Relaxed structures from a DFT study of gaseous TeO2Cl; name: chlorodioxotellurium

They can include metastable forms and fragments. An ion may have rearranged or come apart. Learned potentials proposed many of the starting structures.

The neutral form of TeO2Cl (1 Cl, 2 O and 1 Te atoms, doublet), relaxed in ωB97X-D3(BJ):
4
pbc="F F F"
Te -0.294 -0.493 -0.361
O -0.384 0.948 -1.379
O -1.191 -0.027 1.264
Cl 1.869 -0.428 0.476

The cation of TeO2Cl (1 Cl, 2 O and 1 Te atoms, charge +1, singlet), relaxed in ωB97X-D3(BJ):
4
pbc="F F F"
Te -0.703 -0.747 -0.182
O 0.619 0.575 0.098
O -1.932 -0.195 0.911
Cl 2.016 0.367 -0.828

The anion of TeO2Cl (1 Cl, 2 O and 1 Te atoms, charge -1, singlet), relaxed in ωB97X-D3(BJ):
4
pbc="F F F"
Te -0.376 -0.468 -0.293
O -0.383 0.945 -1.402
O -1.232 -0.007 1.218
Cl 1.991 -0.47 0.476
